Relaxed structures: Tl3Ni on amorphous HfO2

The learned potential PET-MAD made the oxide and the electrode by melting and quenching. DFT then relaxed the atoms toward forces of 0.1 eV/Å.

A periodic stack of oxide and electrode (Hf42Ni13O84Tl37), relaxed in r2SCAN:
176
Lattice="10.5 0 0 0 10.5 0 0 0 27.3816" pbc="T T T"
Hf 3.843 5.493 0.128
O 8.802 2.855 0.166
Hf 5.343 10.432 0.374
O 1.166 1.955 0.875
O 6.902 8.983 0.867
Hf 6.843 6.837 0.999
O 0.076 7.525 1.165
O 5.479 5.459 1.529
O 8.929 0.554 1.603
O 3.318 4.06 1.623
O 0.531 4.444 1.582
O 3.087 6.642 1.682
O 1.763 9.655 1.746
O 4.508 9.266 1.802
Hf 10.255 9.439 1.963
O 5.941 0.915 2.147
O 8.44 6.198 2.245
Hf 1.854 3.001 2.499
Hf 10.398 6.031 2.566
Hf 2.999 8.453 2.775
O 6.417 7.45 2.931
Hf 6.723 9.443 2.95
Hf 4.209 5.244 3.081
O 8.751 8.642 3.12
Hf 8.999 1.661 3.381
O 2.86 1.491 3.451
O 1.096 7.392 3.585
O 10.444 0.076 3.674
Hf 4.853 1.506 3.721
O 0.237 2.783 3.717
O 5.171 3.562 3.774
O 2.447 4.465 4.041
O 4.041 7.009 4.142
O 7.742 0.369 4.213
O 7.903 3.156 4.182
Hf 7.989 6.917 4.262
O 5.136 10.057 4.254
O 9.56 5.439 4.379
O 2.364 9.397 4.609
Hf 1.349 0.764 5.038
O 7.149 8.652 5.109
O 6.435 5.859 5.188
Hf 6.331 3.729 5.536
O 9.603 7.839 5.545
Hf 1.172 7.965 5.509
O 9.766 1.54 5.563
Hf 9.569 3.683 5.555
Hf 9.024 9.855 5.561
O 5.642 1.721 5.655
O 2.326 2.218 6.014
Hf 2.443 4.182 6.01
Hf 4.587 6.766 6.035
Hf 6.018 10.045 6.099
O 4.457 4.651 6.326
O 2.526 6.631 6.312
O 0.541 9.828 6.285
O 0.589 4.386 6.591
O 7.963 3.938 6.682
O 4.938 8.558 6.819
O 7.78 10.272 7.023
Tl 8.261 6.061 8.4
Tl 2.135 0.894 9.252
Tl 10.038 9.097 9.444
Tl 4.548 3.081 9.528
Tl 3.148 8.425 9.545
Tl 5.394 6.15 9.617
Tl 7.312 0.968 9.7
Tl 0.601 6.03 9.797
Tl 8.406 3.974 10.98
Tl 1.394 3.436 11.2
Tl 6.713 8.71 11.329
Tl 4.521 0.333 11.515
Tl 9.846 0.998 11.651
Tl 3.095 6.114 11.818
Ni 1.92 0.922 12.05
Tl 9.368 7.114 12.282
Tl 1.746 8.835 12.431
Tl 6.341 5.763 12.617
Tl 4.227 3.028 12.785
Tl 7.141 1.892 13.252
Tl 9.759 4.285 13.749
Ni 1.26 2.378 13.862
Ni 1.955 4.679 13.899
Tl 4.721 8.873 14.033
Tl 8.475 9.632 13.988
Ni 0.575 0.078 14.056
Ni 2.984 0.649 14.093
Ni 4.265 5.227 14.29
Ni 0.242 8.035 14.427
Ni 2.467 7.002 14.496
Ni 3.196 3.033 15.219
Ni 0.529 5.901 15.436
Tl 6.495 4.213 15.543
Tl 9.615 1.606 15.68
Tl 8.592 6.959 15.739
Ni 1.783 1.313 16.017
Ni 0.936 3.598 15.978
Tl 1.966 9.238 16.03
Tl 4.658 1.044 16.089
Ni 2.7 5.162 16.145
Tl 4.632 6.86 16.378
Tl 6.525 9.146 16.923
Tl 9.297 4.346 17.487
Tl 9.643 9.475 17.839
Tl 7.133 1.746 17.919
Tl 4.14 3.902 17.889
Tl 1.311 6.551 18.014
Tl 1.403 2.364 18.345
Tl 6.779 5.925 18.797
Tl 4.019 7.947 19.525
O 5.675 1.384 20.292
O 8.497 10.348 20.63
Hf 4.355 2.759 20.717
O 0.181 4.983 20.999
O 5.916 8.835 20.975
O 3.038 4.336 21.223
O 7.752 6.429 21.227
O 5.019 6.429 21.322
Hf 6.673 0.081 21.398
Hf 1.255 3.385 21.375
O 2.934 1.756 21.654
Hf 10.158 10.36 21.657
O 10.451 1.844 21.816
O 1.638 9.749 21.938
O 5.46 3.784 22.108
Hf 9.344 5.826 22.164
Hf 6.426 7.469 22.333
O 9.969 8.232 22.277
Hf 4.082 5.388 22.672
O 7.388 1.422 22.822
O 8.773 3.948 22.837
O 5.067 0.273 22.998
Hf 3.127 0.256 23.083
O 2.326 6.232 23.12
Hf 1.384 8.001 23.075
Hf 6.93 3.266 23.337
O 7.209 9.3 23.264
O 1.123 3.423 23.405
O 9.756 0.145 23.562
O 8.055 6.853 23.79
O 3.129 8.831 23.783
Hf 9.921 2.26 23.909
O 10.493 6.138 23.882
O 5.07 6.902 23.896
O 3.544 4.199 24.309
Hf 8.995 8.707 24.285
Hf 6.579 0.409 24.614
Hf 1.544 4.991 24.728
O 0.582 8.615 24.74
O 5.608 2.303 24.753
O 2.647 1.091 24.851
O 7.141 4.529 24.883
O 8.136 2.107 25.053
O 10.019 3.938 25.232
Hf 8.85 5.735 25.397
Hf 4.144 7.994 25.409
O 8.146 10 25.584
Hf 3.812 2.691 25.65
O 5.268 9.69 25.743
O 0.149 1.561 25.918
O 2.673 6.509 25.955
O 9.191 7.616 26.038
O 2.182 3.78 26.393
Hf 7.005 3.403 26.54
O 0.325 5.697 26.505
O 2.506 9.018 26.539
Hf 0.748 7.736 26.652
O 5.018 3.85 26.84
Hf 1.805 0.394 26.877
Hf 8.893 0.825 26.926
O 6.742 1.234 26.915
O 5.159 6.977 26.896
O 7.743 5.358 27.115
O 3.715 1.143 27.232
Hf 0.217 3.518 27.155
O 10.456 9.834 27.248

A periodic stack of oxide and electrode (Hf42Ni13O84Tl37), relaxed in r2SCAN:
176
Lattice="10.5 0 0 0 10.5 0 0 0 27.166" pbc="T T T"
O 9.64 8.06 0.201
Hf 7.846 0.167 0.304
O 4.912 1.315 0.288
O 7.472 2.103 0.631
Hf 2.81 7.556 0.732
O 1.328 5.832 0.803
O 4.086 9.206 0.885
O 4.106 3.499 1.295
O 2.569 1.111 1.543
O 9.553 10.43 1.466
O 9.789 3.291 1.625
Hf 5.75 8.335 1.559
O 7.159 6.806 1.675
Hf 0.551 1.447 1.777
O 6.375 4.138 1.772
O 4.324 6.713 1.826
O 1.604 8.495 1.94
O 6.793 10.067 2.058
Hf 4.354 1.639 2.263
Hf 10.188 8.493 2.256
Hf 0.47 4.882 2.411
Hf 7.844 2.978 2.502
O 9.641 6.481 2.506
Hf 4.464 4.882 2.681
O 1.199 2.963 3.077
O 2.479 5.243 3.225
O 6.296 1.749 3.38
O 0.732 0.264 3.477
Hf 7.72 6.647 3.611
O 3.89 0.22 3.653
O 8.856 1.55 3.715
O 8.652 8.639 3.698
O 8.376 4.523 3.808
O 6.106 8.111 3.791
O 3.958 3.008 3.868
Hf 7.472 10.493 3.978
O 5.809 5.376 4.174
O 0.702 8.11 4.205
O 0.493 5.103 4.584
Hf 2.253 9.786 4.591
O 3.3 7.966 4.659
Hf 2.113 3.489 4.769
Hf 1.902 6.531 5.123
Hf 10.338 1.097 5.172
Hf 4.493 1.295 5.396
O 2.27 1.579 5.36
O 8.757 6.652 5.412
O 6.086 10.391 5.412
Hf 5.044 8.506 5.516
O 8.846 10.302 5.61
Hf 9.113 4.624 5.652
Hf 9.87 8.416 5.749
O 3.121 5.021 5.804
O 10.358 2.987 5.859
O 0.794 9.977 6.014
Hf 5.408 4.898 6.068
O 3.701 10.013 6.123
O 4.912 2.918 6.431
O 7.324 4.46 6.449
O 5.335 6.875 6.545
O 0.785 7.153 6.581
Tl 7.844 2.284 8.561
Tl 8.782 8.207 8.76
Tl 6.209 10.044 8.934
Tl 4.343 2.256 9.274
Tl 3.514 8.649 9.399
Tl 0.858 6.711 9.48
Tl 8.107 5.104 10.052
Tl 9.044 0.205 10.702
Tl 1.845 0.605 10.76
Tl 4.796 5.043 10.925
Tl 6.556 7.558 10.879
Ni 9.677 8.183 11.389
Ni 1.656 8.47 11.39
Tl 7 2.54 11.742
Tl 0.181 3.026 11.85
Ni 4.151 8.144 12.007
Tl 2.384 6.225 12.505
Tl 5.784 10.218 12.514
Ni 0.227 10.096 12.619
Tl 9.41 5.751 12.803
Tl 3.945 2.397 13.135
Ni 0.487 7.904 13.439
Ni 1.936 3.898 13.549
Tl 2.836 9.762 13.634
Tl 8.376 8.614 13.747
Ni 1.296 1.442 14.095
Tl 9.066 1.163 14.216
Ni 6.446 1.674 14.265
Tl 5.249 7.237 14.3
Ni 0.818 5.821 14.601
Tl 7.137 4.12 14.768
Ni 0.449 9.73 14.962
Tl 3.424 4.982 15.431
Tl 0.373 3.377 15.639
Ni 9.975 7.581 15.641
Ni 9.154 5.359 15.697
Tl 2.15 7.835 16.019
Tl 5.985 10.048 15.956
Tl 4.451 2.218 16.234
Tl 1.8 0.73 16.66
Tl 7.428 7.131 16.656
Ni 0.648 5.732 16.947
Tl 9.19 9.95 16.998
Tl 7.624 2.07 17.227
Tl 5.67 4.605 17.948
Tl 4.782 7.785 18.049
Tl 8.925 4.714 18.233
Tl 10.2 7.561 18.607
Tl 2.517 5.294 18.718
Tl 2.243 9.419 19.298
O 2.326 2.758 20.271
O 9.388 2.72 20.535
O 7.383 10.252 20.499
Hf 4.139 2.097 20.749
O 6.125 2.51 20.763
O 4.237 0.202 20.903
O 5.125 7.986 21.008
O 0.856 0.453 21.21
Hf 7.894 1.516 21.227
O 5.336 4.876 21.225
Hf 8.836 4.779 21.329
Hf 0.739 2.437 21.363
O 0.307 4.765 21.425
O 2.597 6.239 21.396
O 7.853 6.468 21.391
Hf 5.858 9.711 21.576
Hf 4.426 6.437 21.986
O 10.066 7.87 21.984
Hf 0.973 6.384 22.527
O 7.896 3.446 22.569
Hf 0.248 9.703 22.633
O 9.222 0.876 22.745
O 4.056 2.544 22.67
Hf 5.825 3.667 22.703
O 6.574 0.993 22.789
O 1.944 8.392 22.85
Hf 8.3 7.448 23.08
O 6.663 8.796 23.232
O 1.267 2.557 23.301
O 9.321 5.633 23.397
O 4.212 4.87 23.534
O 6.572 5.367 23.771
O 1.734 5.269 24
O 4.514 7.393 23.966
O 9.304 9.042 24.075
Hf 7.862 1.277 24.348
Hf 2.895 3.467 24.279
O 1.025 10.353 24.421
Hf 2.737 8.25 24.677
O 9.288 2.79 24.849
Hf 8.188 4.478 24.761
O 6.679 2.89 24.901
O 0.682 7.428 24.935
O 7.605 7.291 25.079
Hf 0.548 1.808 25.182
Hf 5.105 5.769 25.247
Hf 6.006 8.824 25.212
O 2.839 1.688 25.319
O 4.122 9.649 25.262
O 6.751 0.161 25.593
O 1.284 3.626 25.822
Hf 10.405 9.18 25.782
O 9.229 0.446 25.878
O 4.314 4.029 25.873
Hf 0.95 5.592 25.938
O 2.936 6.597 26.012
O 9.4 5.455 26.202
O 6.832 5.001 26.386
O 1.954 9.023 26.504
O 5.425 7.283 26.579
Hf 3.093 0.364 26.773
O 0.952 0.921 26.97
Hf 7.973 6.781 26.961
Hf 5.748 3.226 27.096
O 7.104 8.791 27.135

A periodic stack of oxide and electrode (Hf42Ni13O84Tl37), relaxed in r2SCAN:
176
Lattice="10.5 0 0 0 10.5 0 0 0 27.1389" pbc="T T T"
O 0.963 0.562 0.195
O 6.264 0.679 0.206
Hf 2.622 9.909 0.206
Hf 0.84 4.181 0.41
O 7.656 2.765 0.83
O 9.748 5.596 1.045
Hf 5.855 9.361 1.01
O 7.062 5.336 1.302
O 1.831 5.881 1.292
O 9.663 9.067 1.339
O 10.141 2.882 1.392
Hf 0.406 7.468 1.521
Hf 10.048 0.771 1.59
O 4.774 2.655 1.586
O 2.461 3.475 1.624
O 4.393 5.959 1.554
O 7.289 7.804 1.559
O 3.889 0.02 1.748
O 1.942 8.856 1.879
Hf 6.474 1.629 2.034
Hf 8.55 4.157 2.123
O 7.159 10.232 2.405
O 1.282 0.995 2.64
O 5.021 8.324 2.611
Hf 6.083 6.494 2.725
Hf 3.285 1.901 2.963
Hf 3.05 5.24 3.06
Hf 8.514 8.823 3.062
O 8.002 2.299 3.295
O 10.16 7.493 3.385
Hf 3.313 9.025 3.42
O 9.609 0.004 3.555
O 2.518 7.138 3.576
O 5.233 1.291 3.671
O 9.601 4.685 3.743
O 6.977 4.784 3.68
O 3.961 3.584 4.102
O 7.511 7.382 4.099
O 3.082 0.346 4.341
O 4.718 6.045 4.256
Hf 0.877 0.506 4.569
O 1.715 2.47 4.643
O 1.679 5.026 4.59
O 1.342 9.095 4.909
Hf 8.354 5.775 5.094
Hf 1.189 7.066 5.147
Hf 8.038 1.756 5.229
Hf 5.714 4.246 5.244
O 4.545 8.87 5.298
Hf 0.092 3.759 5.419
O 7.063 0.049 5.479
Hf 5.069 0.474 5.486
O 10.032 1.672 5.621
O 6.199 2.436 5.849
O 8.527 3.777 5.861
O 10.114 6.049 5.999
Hf 2.92 3.297 6.148
O 6.601 5.819 6.16
Hf 4.551 7.015 6.162
O 4.242 4.782 6.532
O 2.648 7.052 6.466
O 3.792 1.594 6.601
O 1.236 3.698 7.022
Tl 6.797 8.033 8.097
Tl 9.719 9.431 8.207
Tl 9.654 6.32 8.782
Tl 4.752 2.962 9.05
Tl 7.357 0.79 9.076
Tl 7.853 3.853 9.266
Tl 2.021 9.51 9.713
Tl 4.173 7.171 9.848
Tl 1.684 5.114 10.287
Tl 10.061 1.769 10.418
Tl 5.27 10.108 11.003
Tl 7.014 6.763 11.142
Tl 2.894 1.776 11.252
Tl 9.088 9.197 11.355
Tl 5.263 4.144 11.92
Tl 9.289 4.804 11.963
Ni 0.932 3.273 12.136
Ni 0.842 0.02 12.175
Ni 3.38 6.059 12.159
Tl 7.249 1.808 12.424
Tl 1.576 8.018 12.55
Ni 4.48 8.163 12.608
Ni 3.196 10.208 12.995
Ni 1.159 5.5 13.104
Ni 9.916 1.748 13.268
Ni 2.943 3.843 13.316
Ni 5.382 6.219 13.582
Ni 5.681 10.165 13.613
Ni 1.821 1.668 13.728
Ni 8.374 10.331 13.66
Tl 7.218 8.011 14.023
Tl 4.441 1.851 14.44
Ni 0.705 3.64 14.459
Tl 0.301 10.119 14.769
Tl 6.615 4.332 14.929
Tl 9.596 5.84 14.9
Tl 3.021 6.217 14.862
Tl 3.804 9.231 15.351
Tl 9.089 2.627 15.623
Tl 6.989 0.379 15.912
Tl 1.707 2.008 16.455
Tl 5.668 6.99 16.715
Tl 4.082 4.056 16.812
Tl 10.202 8.014 16.893
Tl 1.111 5.235 17.308
Tl 4.353 0.776 17.783
Tl 6.756 3.034 18.171
Tl 9.34 0.079 18.26
Tl 2.463 8.734 18.428
Tl 9.847 3.096 18.671
O 0.824 6.52 20.646
O 3.955 4.206 20.676
O 3.866 7.755 20.713
O 0.623 9.961 20.902
O 1.125 2.839 21.066
O 6.392 6.041 21.1
O 9.19 4.508 21.267
O 6.313 2.553 21.368
Hf 0.664 4.709 21.52
Hf 4.256 5.953 21.574
O 8.881 8.147 21.565
Hf 0.365 8.114 21.65
Hf 0.369 1.169 21.837
Hf 7.354 4.351 21.849
O 3.45 0.751 21.948
O 6.19 9.706 21.863
Hf 4.331 2.742 21.984
Hf 4.075 9.241 22.037
O 8.942 1.196 22.14
Hf 7.108 7.724 22.176
O 2.492 5.45 22.642
Hf 7 1.039 22.693
O 2.132 8.697 22.813
O 5.214 4.559 22.971
O 5.03 7.421 22.983
O 7.757 5.841 23.335
O 0.272 4.406 23.507
O 5.224 1.618 23.56
O 0.073 7.187 23.56
O 1.191 1.235 23.665
O 3.127 2.993 23.739
O 7.436 3.204 23.69
O 7.181 8.399 24.07
O 4.402 9.69 24.068
Hf 3.33 0.945 24.224
Hf 2.131 4.587 24.434
O 7.523 0.516 24.614
Hf 9.537 5.695 24.576
Hf 6.303 4.582 24.676
Hf 1.444 8.274 24.678
O 10.252 9.691 24.754
Hf 5.232 8.101 24.914
O 3.185 7.098 25.003
O 2.188 10.041 25.309
Hf 8.428 9.367 25.439
Hf 0.275 1.183 25.503
O 9.447 2.61 25.529
O 8.049 4.936 25.808
O 0.707 5.408 25.81
O 5.781 6.276 25.831
O 9.082 7.365 25.872
O 5.721 3.195 25.986
Hf 7.609 2.022 26.06
O 1.619 2.907 26.087
O 3.358 4.793 26.198
O 3.679 1.163 26.287
O 6.738 8.596 26.464
O 8.953 0.474 26.787
O 1.562 7.971 26.801
Hf 7.533 6.582 26.94
O 4.247 8.524 26.946
Hf 3.915 2.973 26.973
Hf 3.254 6.636 27.051

A periodic stack of oxide and electrode (Hf42Ni13O84Tl37), relaxed in r2SCAN:
176
Lattice="10.5 0 0 0 10.5 0 0 0 27.0662" pbc="T T T"
O 9.478 0.411 0.049
Hf 5.842 4.273 0.095
O 4.675 0.263 0.198
O 9.124 8.405 0.205
Hf 3.23 1.876 0.326
Hf 3.392 7.022 0.421
O 1.293 1.357 0.652
Hf 7.487 7.135 0.706
O 8.904 2.89 0.998
O 9.27 6.06 1.199
O 7.218 10.191 1.163
O 1.62 6.376 1.333
O 5.675 2.743 1.482
O 5.608 7.646 1.536
O 3.254 8.731 1.538
O 4.09 5.496 1.635
O 6.887 5.278 1.726
O 0.763 9.468 1.746
O 3.014 3.263 1.83
Hf 5.16 9.731 1.835
Hf 7.467 1.697 1.88
Hf 9.28 9.45 2.063
O 3.481 0.793 2.324
Hf 9.033 4.459 2.368
O 8.009 7.946 2.584
Hf 2.196 5.034 2.718
O 0.401 3.745 2.827
O 8.851 0.632 3.038
O 5.976 0.857 3.133
Hf 5.426 5.857 3.112
Hf 2.289 9.846 3.109
Hf 4.396 2.513 3.296
O 7.812 3.093 3.297
O 4.494 9.376 3.787
O 3.541 6.176 4.028
O 1.205 0.774 4.103
O 5.602 4.099 4.069
O 9.865 8.894 4.109
O 8.648 5.51 4.164
O 2.768 3.664 4.325
O 0.978 5.712 4.346
Hf 0.926 2.666 4.505
Hf 7.984 7.649 4.547
O 6.025 7.106 4.612
O 2.222 8.657 4.845
O 7.472 9.514 5.036
Hf 5.674 0.178 5.139
Hf 9.042 0.404 5.095
O 4.342 1.61 5.062
O 9.538 2.392 5.118
Hf 7.394 3.377 5.291
Hf 4.183 7.951 5.351
O 7.262 1.42 5.738
Hf 2.485 5.339 5.83
Hf 0.431 8.391 5.803
Hf 9.946 5.371 5.866
O 9.189 7.273 6.102
O 0.927 3.891 6.264
O 4.912 9.389 6.434
O 10.219 10.065 6.497
O 8.378 4.413 6.595
O 1.019 6.59 6.71
O 3.771 6.59 6.688
Tl 5.002 3.544 7.307
Ni 2.305 3.546 7.67
Tl 2.815 1.021 8.138
Tl 4.737 6.231 9.302
Tl 1.706 5.564 9.38
Ni 3.696 3.768 9.555
Tl 0.135 10.383 9.738
Tl 7.085 8.295 9.766
Tl 3.737 9.182 10.03
Tl 6.178 2.683 10.286
Tl 9.42 4.018 10.41
Tl 9.972 7.296 10.452
Tl 1.823 2.386 11.025
Tl 7.263 6.009 11.923
Tl 6.184 10.252 12.012
Tl 4.141 4.244 12.123
Tl 9.054 0.994 12.264
Ni 7.877 3.275 12.383
Tl 1.69 9.044 12.382
Ni 10.351 3.201 12.834
Tl 0.877 5.615 12.751
Ni 5.781 2.225 12.893
Tl 4.295 7.198 12.956
Ni 1.037 1.127 13.24
Tl 9.195 8.65 13.235
Tl 3.579 0.953 13.545
Ni 2.148 3.328 13.748
Ni 6.314 4.41 13.748
Ni 1.874 7.337 14.512
Tl 8.771 4.708 14.609
Ni 3.139 5.315 14.551
Ni 4.393 3.206 14.661
Tl 6.875 7.618 14.884
Tl 7.007 1.997 15.21
Ni 0.784 5.184 15.318
Tl 0.229 2.352 15.431
Tl 4.251 9.07 15.377
Tl 1.235 9.809 15.541
Ni 2.488 3.691 16.205
Tl 5.312 5.157 16.16
Tl 9.872 7.278 16.391
Tl 8.896 0.013 16.638
Tl 4.241 1.897 16.997
Tl 2.63 6.503 17.025
Tl 7.909 4.157 17.854
Tl 6.155 10.171 17.93
Tl 0.447 4.478 17.996
Tl 1.478 1.654 18.266
Tl 3.001 9.267 18.52
Tl 5.875 7.095 18.691
O 8.649 1.212 19.581
O 0.144 8.974 20.154
Hf 10.169 0.34 20.573
O 7.845 4.008 20.763
O 0.586 5.51 20.89
O 5.617 2.095 21.072
Hf 7.626 2.093 21.066
O 2.943 3.913 21.115
Hf 0.004 7.356 21.29
O 6.01 9.107 21.252
O 5.628 5.683 21.415
O 3.263 7.482 21.439
O 8.514 7.303 21.514
O 3.196 0.392 21.705
O 9.869 2.3 21.815
O 8.55 10.407 21.776
Hf 3.88 2.33 21.934
Hf 3.771 5.587 21.954
Hf 4.19 9.145 22.02
Hf 7.498 5.452 22.073
Hf 0.635 4.031 22.22
O 0.524 0.153 22.506
Hf 7.43 8.817 22.588
O 0.694 7.711 23.045
O 7.452 1.785 23.139
O 9.495 4.839 23.077
O 1.937 2.53 23.163
O 4.431 3.737 23.417
O 1.978 5.2 23.406
Hf 9.395 1.022 23.508
O 7.103 6.991 23.545
Hf 2.056 0.613 23.718
O 6.978 4.374 23.723
O 4.051 6.492 23.81
O 5.566 8.98 23.751
O 2.994 9.22 23.771
O 4.362 1.167 23.881
Hf 2.157 7.384 24.286
O 8.492 9.773 24.252
Hf 6.058 2.541 24.401
O 9.424 2.668 24.826
O 0.385 0.652 25.018
Hf 3.099 4.342 25.011
Hf 8.658 4.7 24.969
Hf 5.698 7 24.962
O 9.453 6.524 25.233
Hf 4.629 10.102 25.289
O 6.449 0.683 25.457
O 2.696 0.301 25.81
O 2.116 5.994 25.899
O 4.081 8.133 25.895
O 7.101 3.307 25.999
O 1.226 8.246 26.007
O 4.496 3.006 26.071
O 1.95 3.087 26.056
O 4.567 5.545 26.145
Hf 7.891 9.951 26.146
O 7.054 5.833 26.216
O 6.657 8.388 26.218
O 10.23 4.491 26.464
Hf 10.438 2.516 26.581
Hf 0.911 10.097 26.748
Hf 0.116 6.51 26.761

A periodic stack of oxide and electrode (Hf42Ni13O84Tl37), relaxed in r2SCAN:
176
Lattice="10.5 0 0 0 10.5 0 0 0 27.532" pbc="T T T"
Hf 5.748 3.753 0.015
Hf 0.94 1.174 0.204
O 7.64 5 0.518
Hf 10.185 8.371 0.558
Hf 7.586 0.929 0.69
O 9.476 1.843 0.721
O 5.606 1.837 1.029
O 1.045 9.855 1.125
O 10.191 4.414 1.328
O 8.81 9.686 1.278
O 1.262 7.43 1.534
O 6.645 7.086 1.644
O 2.156 5.084 1.744
O 3.773 9.334 1.732
O 5.45 4.436 1.932
O 6.475 9.962 1.862
O 9.354 7.158 2.016
O 1.11 2.034 2.118
O 7.642 2.841 2.235
Hf 9.655 2.899 2.635
Hf 7.26 5.223 2.563
Hf 0.539 5.817 2.644
Hf 7.81 8.45 2.702
Hf 2.046 8.882 2.744
O 3.833 1.172 3.049
Hf 5.452 2.659 2.972
Hf 5.051 10.066 3.259
O 9.132 4.793 3.534
Hf 2.134 2.006 3.786
O 1.26 10.435 3.817
O 0.933 3.819 3.99
O 7.548 6.645 3.999
O 1.228 7.367 4.076
O 6.21 1.177 4.177
O 9.17 1.737 4.211
O 3.833 3.325 4.172
O 3.64 8.868 4.216
O 6.277 8.803 4.337
O 8.897 9.255 4.261
O 6.585 3.972 4.379
Hf 10.174 0.174 5.098
Hf 8.439 5.543 5.44
O 1.062 1.776 5.601
Hf 7.428 2.202 5.552
O 5.038 5.996 5.745
O 10.463 5.716 5.842
Hf 4.521 7.879 5.769
Hf 4.518 4.111 5.851
Hf 7.567 8.977 5.947
Hf 0.686 3.755 6.016
O 8.842 3.632 6.144
Hf 0.953 7.517 6.061
O 8.222 0.401 6.281
O 0.166 9.246 6.402
O 2.566 4.153 6.467
O 8.326 7.238 6.515
O 5.819 2.807 6.623
O 2.783 7.646 6.673
O 5.797 8.853 6.886
Tl 1.963 1.614 8.945
Tl 10.038 3.835 9.024
Tl 2.503 5.698 9.113
Tl 10.045 7.088 9.223
Tl 7.697 1.705 9.265
Tl 4.888 3.435 9.464
Tl 5.651 9.587 9.897
Tl 7.445 5.243 10.115
Tl 1.071 9.547 10.722
Ni 5.837 1.547 11.194
Tl 10.278 1.72 11.477
Tl 4.927 6.813 11.457
Ni 7.893 2.967 11.637
Tl 2.352 3.528 11.578
Tl 8.352 8.534 11.591
Tl 1.577 6.856 12.179
Tl 3.719 0.499 12.269
Tl 9.642 5.04 12.338
Tl 5.679 3.608 12.787
Tl 7.479 0.778 13.016
Ni 3.503 5.246 13.17
Ni 1.718 9.56 13.341
Ni 1.555 1.623 13.525
Ni 10.191 8.142 13.568
Ni 10.054 0.143 13.74
Tl 7.108 6.729 13.921
Ni 1.337 4.102 13.957
Ni 3.5 3.085 14.295
Ni 8.159 9.14 14.267
Tl 9.625 2.732 14.544
Tl 3.486 7.669 14.552
Ni 5.258 5.065 14.835
Tl 3.145 0.601 15.396
Tl 0.493 6.084 15.447
Tl 5.849 9.51 15.376
Ni 2.968 5.139 15.526
Ni 8.963 7.559 15.787
Tl 0.76 9.226 15.805
Tl 5.375 2.697 16.244
Tl 7.698 4.74 16.258
Tl 8.702 0.301 16.428
Tl 1.754 3.165 16.625
Tl 4.763 6 17.287
Tl 7.125 7.793 17.695
Tl 3.581 9.069 17.84
Tl 1.068 0.664 18.243
Tl 6.162 0.444 18.413
Tl 10.038 8.074 18.383
Tl 2.03 6.095 18.533
Tl 9.617 4.468 18.658
O 6.969 5.053 20.086
O 2.282 1.872 20.888
Hf 6.773 6.791 20.988
O 10.455 6.083 21.067
O 4.835 7.096 21.133
O 7.161 1.446 21.327
O 9.079 3.586 21.273
O 8.379 8.059 21.3
Hf 1.591 0.09 21.435
O 1.872 8.515 21.412
O 10.087 10.019 21.436
Hf 7.113 3.558 21.498
O 3.675 10.25 21.537
O 4.987 2.911 21.631
Hf 10.399 7.925 21.692
O 6.138 9.498 21.658
Hf 5.336 0.845 22.145
Hf 0.13 4.425 22.119
O 2.248 4.791 22.103
Hf 3.921 8.388 22.231
Hf 8.067 10.071 22.211
Hf 3.058 2.934 22.328
O 6.981 5.66 22.584
O 0.866 2.637 22.864
O 1.425 0.04 23.459
O 7.243 3.392 23.528
O 8.952 0.977 23.592
O 3.905 1.501 23.572
O 0.026 7.95 23.713
O 6.506 0.543 23.771
O 0.264 5.349 23.896
O 2.684 7.579 23.856
O 8.061 8.961 23.857
O 4.472 5.727 23.991
O 4.848 8.801 24.019
Hf 2.395 5.463 24.057
Hf 0.12 1.537 24.322
Hf 6.383 5.109 24.43
O 2.754 3.543 24.487
Hf 1.433 9.036 24.865
Hf 7.501 1.961 24.962
O 6.474 7.173 25.052
Hf 6.585 9.364 25.056
Hf 9.717 6.685 25.247
O 9.379 2.768 25.324
O 5.64 3.191 25.378
Hf 4.328 7.288 25.427
Hf 3.899 2.143 25.538
O 8.162 5.301 25.566
O 0.536 0.234 25.895
O 5.117 0.51 25.958
O 2.723 6.015 26.031
O 3.046 8.868 26.142
O 0.49 7.985 26.234
O 7.646 0.223 26.321
O 0.087 5.467 26.573
O 5.432 5.574 26.559
O 8.617 7.744 26.727
O 7.463 2.716 26.946
O 0.935 3.034 26.877
O 5.527 8.456 26.857
Hf 9.305 3.91 27.035
O 2.869 1.038 27.058
O 3.723 3.543 27.163
Hf 6.943 6.788 27.189
Hf 2.019 4.665 27.391
Hf 4.137 9.972 27.356
